Relaxed crystal structures

SrAg2F8 (I422), relaxed in r2SCAN:
{"group": "I422", "cell": {"a": 5.582, "c": 11.26}, "sites": [["Ag", "4d", 0, 0.5, 0.25], ["Sr", "2a", 0, 0, 0], ["F", "16k", 0.1703, 0.3194, 0.8684]]}

Be2HfF8 (P4/nnc), relaxed in r2SCAN:
{"group": "P4/nnc", "origin": 1, "cell": {"a": 5.627, "c": 8.274}, "sites": [["Hf", "2a", 0, 0, 0], ["Be", "4d", 0.5, 0, 0.25], ["F", "16k", 0.298, 0.0946, 0.1385]]}

Mg(BF4)2 (P4/nnc), relaxed in r2SCAN:
{"group": "P4/nnc", "origin": 1, "cell": {"a": 5.585, "c": 8.012}, "sites": [["Mg", "2a", 0, 0, 0], ["B", "4d", 0.5, 0, 0.25], ["F", "16k", 0.3125, 0.0806, 0.1483]]}

Sr(BF4)2 (P-4n2), relaxed in r2SCAN:
{"group": "P-4n2", "cell": {"a": 7.643, "c": 5.802}, "sites": [["Sr", "2c", 0, 0.5, 0.25], ["B", "4g", 0.2884, 0.7884, 0.25], ["F", "8i", 0.1216, 0.8014, 0.3481], ["F", "8i", 0.4164, 0.8116, 0.4208]]}

Ba(BF4)2 (P-4n2), relaxed in r2SCAN:
{"group": "P-4n2", "cell": {"a": 7.988, "c": 6.157}, "sites": [["Ba", "2c", 0, 0.5, 0.25], ["B", "4g", 0.2934, 0.7934, 0.25], ["F", "8i", 0.1351, 0.8056, 0.3465], ["F", "8i", 0.4178, 0.8132, 0.4088]]}

Ba(BF4)2 (Pnn2), relaxed in r2SCAN:
{"group": "Pnn2", "cell": {"a": 8.362, "b": 7.463, "c": 6.135}, "sites": [["Ba", "2b", 0, 0.5, 0.25], ["B", "4c", 0.2792, 0.8153, 0.2424], ["F", "4c", 0.1263, 0.8302, 0.3324], ["F", "4c", 0.2872, 0.6516, 0.1305], ["F", "4c", 0.3946, 0.8191, 0.4086], ["F", "4c", 0.309, 0.9562, 0.0965]]}

Ca(BF4)2 (I41/acd), relaxed in r2SCAN:
{"group": "I4_1/acd", "origin": 1, "cell": {"a": 8.467, "c": 16.968}, "sites": [["Ca", "8a", 0, 0, 0], ["B", "16e", 0.25, 0.2526, 0.125], ["F", "32g", 0.1928, 0.1578, 0.0638], ["F", "32g", 0.8726, 0.1516, 0.0969]]}

Be2HfF8 (P4/nnc), relaxed in r2SCAN0:
{"group": "P4/nnc", "origin": 1, "cell": {"a": 5.618, "c": 8.229}, "sites": [["Hf", "2a", 0, 0, 0], ["Be", "4d", 0.5, 0, 0.25], ["F", "16k", 0.2976, 0.0921, 0.139]]}

Be2HfF8 (I41/acd), relaxed in r2SCAN:
{"group": "I4_1/acd", "origin": 1, "cell": {"a": 8.157, "c": 16.117}, "sites": [["Hf", "8a", 0, 0, 0], ["Be", "16e", 0.25, 0.2541, 0.125], ["F", "32g", 0.1861, 0.1459, 0.0521], ["F", "32g", 0.8936, 0.1331, 0.0976]]}

Be2HfF8 (P-4n2), relaxed in r2SCAN:
{"group": "P-4n2", "cell": {"a": 7.107, "c": 5.3}, "sites": [["Hf", "2c", 0, 0.5, 0.25], ["Be", "4g", 0.2819, 0.7819, 0.25], ["F", "8i", 0.0824, 0.7704, 0.3748], ["F", "8i", 0.431, 0.8153, 0.4581]]}
